Relaxed structures: Fm-3m SrO(100) on F-43m NbRuSb(110)

6 cells of SrO(100) on 3 of NbRuSb(110), with [011] along [1-1-2]; the film is strained by +3.4% and −2.5% in the plane and −0.1% along its normal. The learned potential PET-MAD placed the film on the substrate, for up to three pairs of terminations. DFT then relaxed up to 6 Å on each side of the interface, with the rest of the substrate held and the rest of the film rigid, and the same atoms of each slab alone.

The interface (33 Nb, 42 O, 33 Ru, 33 Sb and 42 Sr atoms), relaxed in r2SCAN+rVV10:
183
Lattice="4.3486 6.1499 0 -8.6973 6.1499 0 0 0 53.76" pbc="T T F"
Sb -4.35 3.187 6.737
Sb -0.001 3.187 6.737
Sb -4.35 9.337 6.737
Nb 0 0.055 7.025
Ru -2.171 1.536 7.047
Nb -4.349 6.205 7.025
Nb 0 6.205 7.025
Ru -6.52 7.686 7.047
Ru -2.171 7.686 7.047
Nb -2.174 3.064 8.993
Nb -6.523 9.214 8.993
Nb -2.174 9.214 8.993
Ru -4.349 4.665 9.052
Ru 0 4.665 9.052
Sb -6.522 6.14 9.118
Sb -2.174 6.14 9.118
Sb 2.175 6.14 9.118
Ru -4.349 10.815 9.052
Sb -4.349 3.084 11.211
Sb 0 3.084 11.211
Sb -4.349 9.234 11.211
Nb 0 0.014 11.255
Ru -2.175 1.543 11.255
Nb -4.348 6.164 11.255
Nb 0 6.164 11.255
Ru -6.524 7.693 11.255
Ru -2.175 7.693 11.255
Nb -2.174 3.075 13.402
Nb 2.174 3.075 13.402
Ru -4.349 4.612 13.402
Ru 0 4.612 13.402
Sb -6.523 6.15 13.402
Sb -2.174 6.15 13.402
Sb 2.174 6.15 13.402
Nb -2.174 9.225 13.402
Ru -4.349 10.762 13.402
Nb 0 0 15.576
Ru -2.174 1.538 15.576
Sb -4.349 3.075 15.576
Sb 0 3.075 15.576
Nb -4.349 6.15 15.576
Nb 0 6.15 15.576
Ru -6.523 7.687 15.576
Ru -2.174 7.687 15.576
Sb -4.349 9.225 15.576
Nb -2.174 3.075 17.751
Nb 2.174 3.075 17.751
Ru -4.349 4.612 17.751
Ru 0 4.612 17.751
Sb -6.523 6.15 17.751
Sb -2.174 6.15 17.751
Sb 2.174 6.15 17.751
Nb -2.174 9.225 17.751
Ru -4.349 10.762 17.751
Nb 0 0 19.925
Ru -2.174 1.538 19.925
Sb -4.349 3.075 19.925
Sb 0 3.075 19.925
Nb -4.349 6.15 19.925
Nb 0 6.15 19.925
Ru -6.523 7.687 19.925
Ru -2.174 7.687 19.925
Sb -4.349 9.225 19.925
Nb -2.174 3.075 22.099
Nb 2.174 3.075 22.099
Ru -4.349 4.612 22.099
Ru 0 4.612 22.099
Sb -6.523 6.15 22.099
Sb -2.174 6.15 22.099
Sb 2.174 6.15 22.099
Nb -2.174 9.225 22.099
Ru -4.349 10.762 22.099
Nb 0.003 6.168 24.239
Ru -2.177 7.701 24.249
Ru -2.173 1.541 24.265
Sb -4.343 3.076 24.255
Sb -0.001 3.066 24.262
Nb -8.669 6.141 24.29
Nb -4.371 6.148 24.28
Ru -6.531 7.676 24.312
Sb -4.362 9.225 24.278
Ru -4.365 4.607 26.406
Ru -0.001 4.671 26.39
Sb -2.244 6.11 26.366
Sb 2.244 6.134 26.403
Nb -2.152 9.246 26.428
Ru -4.334 10.775 26.447
Nb -2.184 3.046 26.461
Nb 2.133 3.043 26.494
Sb -6.508 6.149 26.549
Nb 0.018 6.231 28.343
Ru -2.164 7.61 28.459
Ru 2.168 7.689 28.518
Sb -4.345 9.136 28.468
Sb -4.403 3.154 28.61
Sb -0.028 3.279 28.658
Ru -6.609 7.68 28.668
Nb -0.057 0.057 28.781
Nb -4.239 6.199 28.881
O -4.543 11.81 30.67
O -4.064 6.172 30.887
Sr 1.529 4.77 31.402
Sr -6.478 5.676 31.451
Sr -1.222 6.921 31.532
Sr -0.574 1.882 31.609
Sr -3.403 3.713 31.584
Sr -4.255 8.707 31.57
O 1.234 7.315 31.765
O -6.706 8.347 31.784
O -0.964 4.367 31.882
O -1.851 9.376 31.878
O -0.599 1.641 34.2
O -3.497 3.818 34.202
Sr -0.933 4.314 34.227
O 1.661 4.81 34.192
O -6.41 5.807 34.173
O -1.393 6.826 34.218
Sr 1.22 7.334 34.185
Sr -6.771 8.376 34.177
O -4.251 8.862 34.191
Sr -1.686 9.385 34.211
Sr -3.876 6.301 34.284
Sr -4.583 11.439 34.292
Sr -0.602 1.707 36.774
Sr -3.501 3.757 36.774
O -0.964 4.269 36.774
Sr 1.572 4.782 36.774
Sr -6.4 5.807 36.774
O -3.864 6.319 36.774
Sr -1.327 6.832 36.774
O 1.21 7.344 36.774
O -6.763 8.369 36.774
Sr -4.226 8.882 36.774
O -1.689 9.394 36.774
O -4.588 11.444 36.774
O -0.602 1.707 39.345
O -3.501 3.757 39.345
Sr -0.964 4.269 39.345
O 1.572 4.782 39.345
O -6.4 5.807 39.345
Sr -3.864 6.319 39.345
O -1.327 6.832 39.345
Sr 1.21 7.344 39.345
Sr -6.763 8.369 39.345
O -4.226 8.882 39.345
Sr -1.689 9.394 39.345
Sr -4.588 11.444 39.345
Sr -0.602 1.707 41.916
Sr -3.501 3.757 41.916
O -0.964 4.269 41.916
Sr 1.572 4.782 41.916
Sr -6.4 5.807 41.916
O -3.864 6.319 41.916
Sr -1.327 6.832 41.916
O 1.21 7.344 41.916
O -6.763 8.369 41.916
Sr -4.226 8.882 41.916
O -1.689 9.394 41.916
O -4.588 11.444 41.916
O -0.605 1.705 44.488
O -3.504 3.755 44.488
Sr -0.963 4.271 44.487
O 1.569 4.78 44.488
O -6.403 5.805 44.488
Sr -3.862 6.321 44.487
O -1.33 6.83 44.488
Sr 1.211 7.346 44.487
Sr -6.761 8.371 44.487
O -4.229 8.88 44.488
Sr -1.688 9.396 44.487
Sr -4.587 11.446 44.487
Sr -0.603 1.706 47.026
Sr -3.502 3.756 47.026
O -0.965 4.262 46.958
Sr 1.571 4.781 47.026
Sr -6.401 5.806 47.026
O -3.864 6.312 46.958
Sr -1.328 6.831 47.026
O 1.209 7.337 46.958
O -6.763 8.362 46.958
Sr -4.227 8.881 47.026
O -1.69 9.387 46.958
O -4.589 11.436 46.958

The strained slab of Fm-3m SrO(100) alone (42 O and 42 Sr atoms), relaxed in r2SCAN+rVV10:
84
Lattice="4.3486 6.1499 0 -8.6973 6.1499 0 0 0 28.8" pbc="T T F"
Sr -0.599 1.725 6.734
Sr -3.498 3.775 6.734
Sr 1.576 4.8 6.734
Sr -6.397 5.824 6.734
Sr -1.323 6.849 6.734
Sr -4.222 8.899 6.734
O -0.961 4.285 6.791
O -3.86 6.335 6.791
O 1.213 7.359 6.791
O -6.759 8.384 6.791
O -1.686 9.409 6.791
O -4.585 11.459 6.791
O -0.599 1.724 9.243
O -3.498 3.774 9.243
O 1.575 4.799 9.243
O -6.397 5.824 9.243
O -1.324 6.849 9.243
O -4.223 8.899 9.243
Sr -0.961 4.287 9.268
Sr -3.86 6.337 9.268
Sr 1.213 7.362 9.268
Sr -6.759 8.387 9.268
Sr -1.686 9.412 9.268
Sr -4.585 11.462 9.268
Sr -0.598 1.725 11.829
Sr -3.497 3.775 11.829
O -0.96 4.288 11.829
Sr 1.576 4.8 11.829
Sr -6.396 5.825 11.829
O -3.86 6.338 11.829
Sr -1.323 6.85 11.829
O 1.214 7.362 11.829
O -6.759 8.387 11.829
Sr -4.222 8.9 11.829
O -1.685 9.412 11.829
O -4.584 11.463 11.829
O -0.598 1.725 14.4
O -3.497 3.775 14.4
Sr -0.96 4.288 14.4
O 1.576 4.8 14.4
O -6.396 5.825 14.4
Sr -3.86 6.338 14.4
O -1.323 6.85 14.4
Sr 1.214 7.362 14.4
Sr -6.759 8.387 14.4
O -4.222 8.9 14.4
Sr -1.685 9.412 14.4
Sr -4.584 11.463 14.4
Sr -0.598 1.725 16.971
Sr -3.497 3.775 16.971
O -0.96 4.288 16.971
Sr 1.576 4.8 16.971
Sr -6.396 5.825 16.971
O -3.86 6.338 16.971
Sr -1.323 6.85 16.971
O 1.214 7.362 16.971
O -6.759 8.387 16.971
Sr -4.222 8.9 16.971
O -1.685 9.412 16.971
O -4.584 11.463 16.971
O -0.601 1.723 19.543
O -3.5 3.773 19.543
Sr -0.959 4.289 19.542
O 1.573 4.798 19.543
O -6.399 5.823 19.543
Sr -3.858 6.339 19.542
O -1.326 6.848 19.543
Sr 1.215 7.364 19.542
Sr -6.757 8.389 19.542
O -4.225 8.898 19.543
Sr -1.684 9.414 19.542
Sr -4.583 11.464 19.542
O -0.961 4.28 22.013
O -3.86 6.33 22.013
O 1.213 7.355 22.013
O -6.759 8.38 22.013
O -1.686 9.405 22.013
O -4.585 11.455 22.013
Sr -0.599 1.725 22.081
Sr -3.498 3.775 22.081
Sr 1.575 4.8 22.081
Sr -6.397 5.825 22.081
Sr -1.324 6.85 22.081
Sr -4.223 8.9 22.081
